Relaxed structures: In0.6875Al0.3125As/In0.375Al0.3125Ga0.3125As on In0.875Al0.125P(110)

Each layer is strained to the substrate's lattice, and an alloy is one quasirandom cell.

Bulk In0.375Al0.3125Ga0.3125As, strained in its (110) plane (5 Al, 16 As, 5 Ga and 6 In atoms), relaxed in r2SCAN+rVV10:
32
Lattice="8.2477 0 0 0 11.664 0 0 0 8.2043" pbc="T T T"
As 6.091 4.241 1.027
As 2.162 4.467 1.025
Al 4.197 5.817 1.026
In 8.18 5.825 1.024
As 6.088 10.07 1.026
As 2.16 10.299 1.025
Al 4.195 11.651 1.027
In 8.177 11.656 1.024
As 4.232 1.373 3.085
In 2.099 2.917 3.112
Ga 6.152 2.906 3.114
As 4.23 7.209 3.085
Ga 6.153 8.737 3.117
In 2.096 8.751 3.115
As 8.146 1.487 3.166
As 8.147 7.318 3.166
Al 4.176 0.002 5.127
Ga 8.171 0.011 5.124
As 6.168 4.353 5.132
As 2.064 4.572 5.126
Ga 4.183 5.833 5.126
Ga 8.177 5.844 5.124
As 6.161 10.188 5.132
As 2.059 10.412 5.126
As 8.146 1.487 7.084
In 2.102 2.914 7.142
As 8.148 7.318 7.084
In 2.1 8.747 7.139
Al 6.158 8.736 7.146
As 4.24 1.371 7.171
Al 6.155 2.904 7.151
As 4.239 7.208 7.172

A superlattice of the two layers (20 Al, 64 As, 10 Ga and 34 In atoms), relaxed in r2SCAN:
128
Lattice="8.2477 0 0 0 11.664 0 0 0 33.4836" pbc="T T T"
As 6.186 4.213 0.961
In 8.191 5.856 1.017
In 4.177 11.65 1.006
As 2.054 4.361 1.124
In 4.173 5.862 1.092
As 6.172 9.974 1.099
As 2.061 10.175 1.095
In 8.181 11.648 1.116
As 4.127 1.371 3.211
In 6.19 2.917 3.24
As 8.147 7.329 3.165
In 2.054 2.915 3.288
As 4.229 7.277 3.326
Al 6.184 8.739 3.251
In 2.07 8.752 3.274
As 8.239 1.321 3.386
As 6.087 4.468 5.345
As 2.164 4.493 5.369
Al 4.142 5.922 5.376
In 8.236 5.923 5.352
As 6.289 10.063 5.357
In 4.149 11.564 5.358
Al 8.226 11.57 5.392
As 1.963 10.154 5.48
As 8.236 1.331 7.382
In 6.195 2.927 7.439
As 4.129 7.368 7.387
As 4.137 1.389 7.483
In 2.056 2.918 7.453
As 0.002 7.431 7.483
Al 2.07 8.737 7.471
Al 6.185 8.739 7.461
As 2.076 10.053 9.526
As 6.197 4.329 9.621
As 2.058 4.365 9.619
In 4.145 5.916 9.616
In 8.234 5.908 9.6
As 6.177 9.958 9.622
In 4.153 11.585 9.622
In 8.224 11.581 9.603
As 4.125 1.366 11.788
In 2.053 2.915 11.784
In 6.201 2.909 11.813
As 8.153 7.335 11.765
In 2.074 8.749 11.789
Al 6.187 8.738 11.783
As 0.005 1.295 11.855
As 4.229 7.286 11.88
As 2.173 4.486 13.868
As 6.088 4.457 13.923
Al 4.146 5.918 13.924
In 8.242 5.92 13.943
As 6.285 10.072 13.878
In 4.149 11.574 13.945
Al 8.233 11.576 13.889
As 1.972 10.153 13.992
As 8.243 1.392 15.839
In 2.105 2.923 15.958
In 6.161 2.927 16.024
As 4.14 7.297 15.993
As 0.004 7.473 16.049
Al 2.106 8.75 15.999
Al 6.159 8.747 15.978
As 4.143 1.322 16.132
As 2.159 4.487 18.047
As 2.169 10.199 17.971
In 8.215 11.62 18.031
Al 4.161 5.89 18.068
In 8.214 5.892 18.124
As 6.086 10.085 18.068
Al 4.163 11.608 18.134
As 6.092 4.379 18.193
As 4.224 1.387 20.149
In 2.094 2.933 20.142
As 4.22 7.239 20.147
As 8.146 1.487 20.169
Ga 6.151 2.926 20.185
In 2.091 8.772 20.153
Ga 6.152 8.758 20.168
As 8.149 7.353 20.272
Al 4.174 0.029 22.19
Ga 8.169 0.037 22.159
As 6.168 4.361 22.207
As 2.062 4.579 22.171
Ga 4.18 5.845 22.177
Ga 8.177 5.855 22.2
As 6.157 10.212 22.183
As 2.059 10.441 22.159
As 8.144 1.503 24.134
As 8.145 7.338 24.15
As 4.239 1.393 24.229
In 2.1 2.931 24.199
Al 6.155 2.92 24.219
As 4.237 7.228 24.217
In 2.098 8.77 24.177
Al 6.158 8.756 24.198
Al 4.191 0.002 26.274
In 8.179 0.01 26.288
As 6.09 4.267 26.286
As 2.161 4.483 26.294
Al 4.192 5.839 26.276
In 8.183 5.845 26.29
As 6.086 10.09 26.287
As 2.16 10.313 26.279
As 4.232 1.39 28.319
As 4.227 7.227 28.333
As 8.143 1.508 28.438
In 2.1 2.934 28.389
Ga 6.149 2.926 28.364
As 8.147 7.347 28.424
In 2.098 8.773 28.382
Ga 6.15 8.758 28.384
Al 4.174 0.024 30.354
Ga 8.166 0.027 30.398
As 6.175 4.375 30.372
As 2.057 4.59 30.413
Ga 4.181 5.852 30.375
Ga 8.176 5.859 30.366
As 6.161 10.21 30.407
As 2.054 10.441 30.397
As 4.227 1.47 32.32
As 8.136 7.307 32.332
As 8.133 1.447 32.404
In 2.053 2.929 32.432
Al 6.184 2.919 32.373
As 4.224 7.3 32.359
In 2.056 8.761 32.396
Al 6.18 8.757 32.425
